Relaxed structures: Pm-3m MgAg(111) on C2/c Y2SiO5(11-1)

4 cells of MgAg(111) on 1 of Y2SiO5(11-1), with [1-21] along [1-10]; the film is strained by +2.8% and −1.3% in the plane and −0.1% along its normal. The learned potential PET-MAD placed the film on the substrate, for up to three pairs of terminations. DFT then relaxed up to 6 Å on each side of the interface, with the rest of the substrate held and the rest of the film rigid, and the same atoms of each slab alone.

The interface (28 Ag, 28 Mg, 80 O, 16 Si and 32 Y atoms), relaxed in r2SCAN+rVV10:
184
Lattice="7.9476 0 0 -0.1044 9.5448 0 0 0 50.4" pbc="T T F"
O 3.548 8.671 7.569
O 0.922 3.661 7.741
Y 4.084 6.621 7.889
O 2.619 1.518 8.345
O 5.452 4.922 8.362
Y 1.409 8.827 8.433
Si 1.235 2.329 8.59
O 0.156 1.09 8.668
O 2.191 6.558 8.772
Y 4.394 0.55 9.146
Y 0.463 5.214 9.203
O 7.532 7.509 9.203
O 5.329 2.5 9.712
O 4.872 7.447 9.718
Si 5.303 4.134 9.766
O 1.173 2.959 10.134
Si 6.354 7.928 10.254
O 2.545 8.983 10.267
O 6.093 9.52 10.478
O 6.704 4.426 10.622
O 3.997 4.655 10.609
Y 7.222 1.972 11.029
Y 3.17 6.748 11.126
O 1.357 5.557 11.287
O 6.557 7.28 11.73
Si 2.288 0.057 11.751
O 0.717 0.311 11.918
O 3.171 1.407 11.917
Y 2.388 3.555 11.869
Y 7.481 5.396 12.537
O 2.825 8.429 12.678
O 0.404 3.325 12.802
O 6.283 1.477 13.037
O 3.729 5.921 13.2
Y 7.011 8.903 13.279
Y 4.277 1.236 13.914
O 3.505 3.375 13.884
O 5.938 4.474 13.888
O 0.182 7.056 13.994
Si 4.364 4.738 14.127
O 5.174 8.804 14.491
Y 7.342 2.803 14.682
Y 3.345 7.6 14.738
O 2.602 0.195 15.045
O 7.853 0.328 15.207
O 0.321 4.816 15.395
Si 0.208 6.441 15.502
O 4.047 5.287 15.643
O 5.449 1.877 15.761
Si 1.341 0.723 15.903
O 1.228 2.347 16.01
O 1.644 6.836 16.198
O 6.895 6.968 16.36
Y 2.155 4.36 16.722
Y 6.048 9.109 16.666
O 4.218 7.904 16.914
Si 5.132 2.426 17.278
O 1.367 0.107 17.41
O 3.558 2.689 17.517
O 5.992 3.788 17.521
Y 5.219 5.928 17.491
Y 2.381 7.805 18.125
O 5.768 1.242 18.205
O 3.214 5.686 18.368
O 1.163 3.862 18.628
O 6.556 8.306 18.791
Y 1.995 1.744 18.87
Y 7.105 3.621 19.505
O 6.333 5.761 19.475
O 0.818 6.859 19.479
O 3.01 9.441 19.585
Si 7.192 7.123 19.718
O 0.159 1.645 20.082
Y 6.276 0.44 20.329
Y 2.222 5.189 20.273
O 5.43 2.58 20.636
O 2.732 2.713 20.798
O 3.148 7.202 20.986
Si 3.036 8.826 21.093
O 6.875 7.672 21.234
O 0.329 4.262 21.352
Si 4.168 3.108 21.494
O 4.056 4.732 21.601
O 4.472 9.221 21.789
O 1.775 9.353 21.951
Y 1.032 1.949 22.257
Y 4.982 6.745 22.313
O 7.15 0.744 22.505
Si 0.012 4.811 22.869
O 4.194 2.493 23.001
O 6.386 5.075 23.108
O 0.871 6.173 23.112
Y 0.099 8.313 23.082
Y 5.313 0.645 23.716
O 0.648 3.628 23.796
O 6.041 8.072 23.959
O 4.013 6.215 24.231
O 1.52 1.13 24.366
Y 4.847 4.116 24.502
O 3.634 9.203 25.015
Y 1.984 5.977 25.082
O 1.17 8.152 25.123
O 5.853 2.243 25.212
Si 2.08 9.503 25.277
O 2.99 4.01 25.709
Y 1.147 2.811 25.947
Y 5.043 7.558 25.865
O 0.314 4.945 26.184
O 5.593 4.958 26.53
O 6.08 0.031 26.593
Si 5.92 1.654 26.731
O 1.895 0.522 26.788
O 3.173 6.617 26.878
Si 7.05 5.45 27.131
O 6.874 7.074 27.1
O 7.356 2.127 27.358
O 4.652 2.139 27.615
Y -0.041 9.002 27.656
Y 3.792 4.289 27.868
O 1.998 3.066 28.147
Si 2.876 7.182 28.387
O 7.322 4.928 28.65
O 1.285 7.378 28.586
O 3.765 8.513 28.657
Y 2.997 1.016 28.768
O 0.831 0.725 29.285
Y 0.169 2.917 29.345
O 3.579 6.05 29.33
Mg 0.121 6.341 29.862
Mg 4.578 7.549 30.491
Mg 0.411 0.041 31.06
Mg 4.643 2.527 31.151
Ag 3.188 4.902 31.71
Ag 3.195 0.126 31.928
Ag 6.92 7.368 31.963
Ag 7.134 2.398 32.116
Ag 0.49 4.874 32.227
Mg 1.937 2.51 32.702
Mg 1.761 7.295 32.733
Mg 5.807 0.128 32.811
Mg 5.784 4.879 32.763
Ag 4.438 7.24 33.559
Ag 0.562 0.121 33.821
Ag 4.582 2.506 33.931
Mg 3.061 4.909 34.584
Mg 3.267 0.064 34.743
Mg 7.134 7.177 34.721
Mg 7.284 2.625 34.791
Ag 1.985 2.465 35.625
Ag 5.94 0.128 35.666
Ag 5.744 4.876 35.701
Ag 1.874 7.277 35.658
Mg 0.641 0.095 36.599
Mg 4.589 2.481 36.599
Mg 0.589 4.868 36.599
Mg 4.537 7.254 36.599
Ag 3.291 0.095 37.547
Ag 7.238 2.481 37.547
Ag 3.239 4.868 37.547
Ag 7.186 7.254 37.547
Mg 5.981 0.081 38.528
Mg 1.981 2.467 38.528
Mg 5.928 4.853 38.528
Mg 1.928 7.239 38.528
Ag 0.705 0.07 39.404
Ag 4.653 2.456 39.404
Ag 0.653 4.842 39.404
Ag 4.601 7.229 39.404
Mg 3.388 0.06 40.293
Mg 7.335 2.446 40.293
Mg 3.335 4.832 40.293
Mg 7.283 7.218 40.293
Ag 6.088 0.041 41.48
Ag 2.088 2.428 41.48
Ag 6.036 4.814 41.48
Ag 2.036 7.2 41.48
Mg 0.803 0.033 42.241
Mg 4.751 2.419 42.241
Mg 0.751 4.806 42.241
Mg 4.699 7.192 42.241
Ag 3.487 0.02 42.914
Ag 7.435 2.406 42.914
Ag 3.435 4.793 42.914
Ag 7.383 7.179 42.914

The strained slab of Pm-3m MgAg(111) alone (28 Ag and 28 Mg atoms), relaxed in r2SCAN+rVV10:
56
Lattice="7.9476 0 0 -0.1044 9.5448 0 0 0 25.6" pbc="T T F"
Mg 0.505 0.177 6.859
Mg 4.452 2.562 6.859
Mg 0.453 4.949 6.859
Mg 4.4 7.334 6.859
Ag 3.17 0.176 7.755
Ag 7.118 2.564 7.755
Ag 3.118 4.948 7.755
Ag 7.066 7.336 7.755
Mg 5.854 0.163 8.542
Mg 1.855 2.547 8.542
Mg 5.803 4.935 8.541
Mg 1.803 7.319 8.542
Ag 0.601 0.142 9.644
Ag 4.549 2.533 9.644
Ag 0.549 4.915 9.644
Ag 4.497 7.304 9.643
Mg 3.27 0.127 10.561
Mg 7.218 2.511 10.561
Mg 3.217 4.9 10.562
Mg 7.165 7.283 10.562
Ag 5.933 0.11 11.464
Ag 1.933 2.499 11.464
Ag 5.88 4.883 11.464
Ag 1.88 7.271 11.464
Mg 0.664 0.102 12.435
Mg 4.612 2.488 12.435
Mg 0.612 4.874 12.435
Mg 4.56 7.26 12.435
Ag 3.313 0.102 13.383
Ag 7.261 2.488 13.383
Ag 3.261 4.874 13.383
Ag 7.209 7.26 13.383
Mg 6.003 0.088 14.364
Mg 2.003 2.474 14.364
Mg 5.951 4.86 14.364
Mg 1.951 7.246 14.364
Ag 0.728 0.077 15.24
Ag 4.676 2.463 15.24
Ag 0.676 4.849 15.24
Ag 4.623 7.235 15.24
Mg 3.41 0.067 16.129
Mg 7.358 2.453 16.129
Mg 3.358 4.839 16.129
Mg 7.306 7.225 16.129
Ag 6.111 0.048 17.317
Ag 2.111 2.434 17.317
Ag 6.059 4.82 17.317
Ag 2.059 7.207 17.317
Mg 0.826 0.04 18.077
Mg 4.774 2.426 18.077
Mg 0.774 4.812 18.077
Mg 4.721 7.198 18.077
Ag 3.51 0.027 18.75
Ag 7.458 2.413 18.75
Ag 3.458 4.799 18.75
Ag 7.405 7.185 18.75

The interface (28 Ag, 28 Mg, 80 O, 16 Si and 32 Y atoms), relaxed in r2SCAN+rVV10:
184
Lattice="7.9476 0 0 -0.1044 9.5448 0 0 0 50.4" pbc="T T F"
O 3.548 8.671 7.598
O 0.922 3.661 7.77
Y 4.084 6.621 7.917
O 2.619 1.518 8.373
O 5.452 4.922 8.39
Y 1.409 8.827 8.461
Si 1.235 2.329 8.618
O 0.156 1.09 8.696
O 2.191 6.558 8.801
Y 4.394 0.55 9.175
Y 0.463 5.214 9.231
O 7.532 7.509 9.232
O 5.329 2.5 9.741
O 4.872 7.447 9.746
Si 5.303 4.134 9.794
O 1.173 2.959 10.162
Si 6.354 7.928 10.283
O 2.545 8.983 10.295
O 6.093 9.52 10.506
O 3.997 4.655 10.637
O 6.704 4.426 10.65
Y 7.222 1.972 11.058
Y 3.17 6.748 11.154
O 1.357 5.557 11.316
Si 2.288 0.057 11.78
O 6.557 7.28 11.759
O 0.717 0.311 11.947
O 3.171 1.407 11.946
Y 2.388 3.555 11.898
Y 7.481 5.396 12.565
O 2.825 8.429 12.706
O 0.404 3.325 12.83
O 6.283 1.477 13.065
O 3.729 5.921 13.229
Y 7.011 8.903 13.308
Y 4.277 1.236 13.942
O 3.505 3.375 13.913
O 5.938 4.474 13.917
O 0.182 7.056 14.023
Si 4.364 4.738 14.155
O 5.174 8.804 14.519
Y 7.342 2.803 14.711
Y 3.345 7.6 14.767
O 2.602 0.195 15.074
O 7.853 0.328 15.235
O 0.321 4.816 15.423
Si 0.208 6.441 15.531
O 4.047 5.287 15.672
O 5.449 1.877 15.79
Si 1.341 0.723 15.931
O 1.228 2.347 16.038
O 1.644 6.836 16.227
O 6.895 6.968 16.388
Y 6.048 9.109 16.695
Y 2.155 4.36 16.751
O 4.218 7.904 16.943
Si 5.132 2.426 17.307
O 1.367 0.107 17.439
O 3.558 2.689 17.545
O 5.992 3.788 17.549
Y 5.219 5.928 17.52
O 5.768 1.242 18.233
Y 2.381 7.805 18.154
O 3.214 5.686 18.397
O 1.163 3.862 18.656
O 6.556 8.306 18.82
Y 1.995 1.744 18.899
Y 7.105 3.621 19.533
O 6.333 5.761 19.504
O 0.818 6.859 19.508
O 3.01 9.441 19.614
Si 7.192 7.123 19.746
O 0.159 1.645 20.11
Y 2.222 5.189 20.302
Y 6.276 0.44 20.358
O 5.43 2.58 20.665
O 2.732 2.713 20.826
O 3.148 7.202 21.014
Si 3.036 8.826 21.122
O 6.875 7.672 21.263
O 0.329 4.262 21.381
Si 4.168 3.108 21.522
O 4.056 4.732 21.629
O 4.472 9.221 21.817
O 1.775 9.353 21.979
Y 1.032 1.949 22.286
Y 4.982 6.745 22.342
O 7.15 0.744 22.534
Si 0.012 4.811 22.898
O 4.194 2.493 23.03
O 6.386 5.075 23.136
O 0.871 6.173 23.14
Y 0.099 8.313 23.111
Y 5.313 0.645 23.745
O 0.648 3.628 23.824
O 6.041 8.072 23.988
O 3.951 6.232 24.211
O 1.531 1.134 24.415
Y 4.812 4.145 24.465
Y 1.956 5.984 25.127
O 1.188 8.146 25.136
O 3.64 9.229 25.085
O 5.836 2.279 25.248
Si 2.075 9.501 25.341
O 3.001 4.015 25.748
Y 5.077 7.563 25.898
Y 1.183 2.806 25.965
O 5.57 5.148 26.335
O 0.328 4.936 26.41
O 6.125 0.024 26.579
Si 5.955 1.634 26.735
O 1.884 0.533 26.858
O 3.193 6.607 26.859
Si 6.951 5.46 27.2
O 7.426 2.033 27.346
O 6.869 7.085 27.298
O 4.741 2.163 27.69
Y 3.913 4.35 27.83
Y -0.065 9.024 27.898
O 2.076 3.119 28.224
Si 2.993 7.257 28.336
O 3.971 8.554 28.513
O 6.703 4.645 28.589
O 1.466 7.637 28.621
Y 3.067 1.02 28.773
Y 0.12 2.978 29.234
O 3.699 6.124 29.287
O 0.921 0.859 29.468
Mg 4.689 7.611 30.395
Ag 6.082 0.506 30.862
Ag 6.324 5.284 30.897
Ag 1.828 7.782 30.99
Ag 2.527 3.284 31.075
Mg 0.88 0.655 31.456
Mg 5.064 2.908 31.711
Mg 0.943 5.41 31.861
Ag 7.097 7.748 32.118
Ag 3.58 0.383 32.176
Ag 7.696 2.981 32.464
Ag 3.733 5.475 32.507
Mg 6.322 0.606 33.561
Mg 2.404 2.909 33.636
Mg 6.328 5.321 33.579
Mg 2.208 7.736 33.56
Ag 4.939 7.717 34.242
Ag 1.054 0.573 34.442
Ag 5.052 2.96 34.552
Ag 1.054 5.297 34.6
Mg 7.573 7.717 35.338
Mg 3.74 0.516 35.362
Mg 7.69 2.93 35.414
Mg 3.718 5.367 35.411
Ag 6.402 0.546 36.373
Ag 2.402 2.932 36.373
Ag 6.35 5.318 36.373
Ag 2.35 7.705 36.373
Mg 1.104 0.546 37.321
Mg 5.051 2.932 37.321
Mg 1.051 5.318 37.321
Mg 4.999 7.705 37.321
Ag 3.784 0.536 38.262
Ag 7.732 2.922 38.262
Ag 3.732 5.309 38.262
Ag 7.68 7.695 38.262
Mg 6.458 0.528 39.17
Mg 2.458 2.914 39.17
Mg 6.406 5.3 39.17
Mg 2.406 7.686 39.17
Ag 1.193 0.517 40.121
Ag 5.141 2.903 40.121
Ag 1.141 5.29 40.121
Ag 5.089 7.676 40.121
Mg 3.864 0.51 41.127
Mg 7.812 2.897 41.127
Mg 3.812 5.283 41.127
Mg 7.76 7.669 41.127
Ag 6.535 0.503 41.937
Ag 2.535 2.889 41.937
Ag 6.483 5.276 41.937
Ag 2.483 7.662 41.937
Mg 1.254 0.496 42.899
Mg 5.201 2.883 42.899
Mg 1.201 5.269 42.899
Mg 5.149 7.655 42.899

The strained slab of Pm-3m MgAg(111) alone (28 Ag and 28 Mg atoms), relaxed in r2SCAN+rVV10:
56
Lattice="7.9476 0 0 -0.1044 9.5448 0 0 0 25.6" pbc="T T F"
Ag 6.21 0.643 6.835
Ag 2.209 3.03 6.834
Ag 6.156 5.415 6.834
Ag 2.157 7.8 6.835
Mg 0.937 0.633 7.448
Mg 4.883 3.019 7.447
Mg 0.882 5.406 7.449
Mg 4.831 7.793 7.447
Ag 3.589 0.629 8.206
Ag 7.535 3.014 8.203
Ag 3.535 5.402 8.201
Ag 7.483 7.787 8.203
Mg 6.315 0.605 9.45
Mg 2.314 2.992 9.449
Mg 6.261 5.376 9.449
Mg 2.262 7.763 9.449
Ag 1.072 0.591 10.332
Ag 5.018 2.975 10.332
Ag 1.018 5.363 10.333
Ag 4.967 7.749 10.331
Mg 3.719 0.584 11.241
Mg 7.667 2.971 11.24
Mg 3.667 5.357 11.24
Mg 7.615 7.744 11.24
Ag 6.381 0.573 12.222
Ag 2.381 2.959 12.222
Ag 6.329 5.345 12.222
Ag 2.329 7.732 12.222
Mg 1.083 0.573 13.169
Mg 5.031 2.959 13.169
Mg 1.031 5.345 13.169
Mg 4.979 7.732 13.169
Ag 3.763 0.563 14.11
Ag 7.711 2.949 14.11
Ag 3.711 5.336 14.11
Ag 7.659 7.722 14.11
Mg 6.437 0.555 15.018
Mg 2.437 2.941 15.018
Mg 6.385 5.327 15.018
Mg 2.385 7.713 15.018
Ag 1.173 0.544 15.97
Ag 5.12 2.93 15.97
Ag 1.121 5.317 15.97
Ag 5.068 7.703 15.97
Mg 3.843 0.537 16.975
Mg 7.791 2.924 16.975
Mg 3.791 5.31 16.975
Mg 7.739 7.696 16.975
Ag 6.515 0.53 17.785
Ag 2.515 2.916 17.785
Ag 6.463 5.303 17.785
Ag 2.463 7.689 17.785
Mg 1.233 0.523 18.747
Mg 5.181 2.91 18.747
Mg 1.181 5.296 18.747
Mg 5.128 7.682 18.747
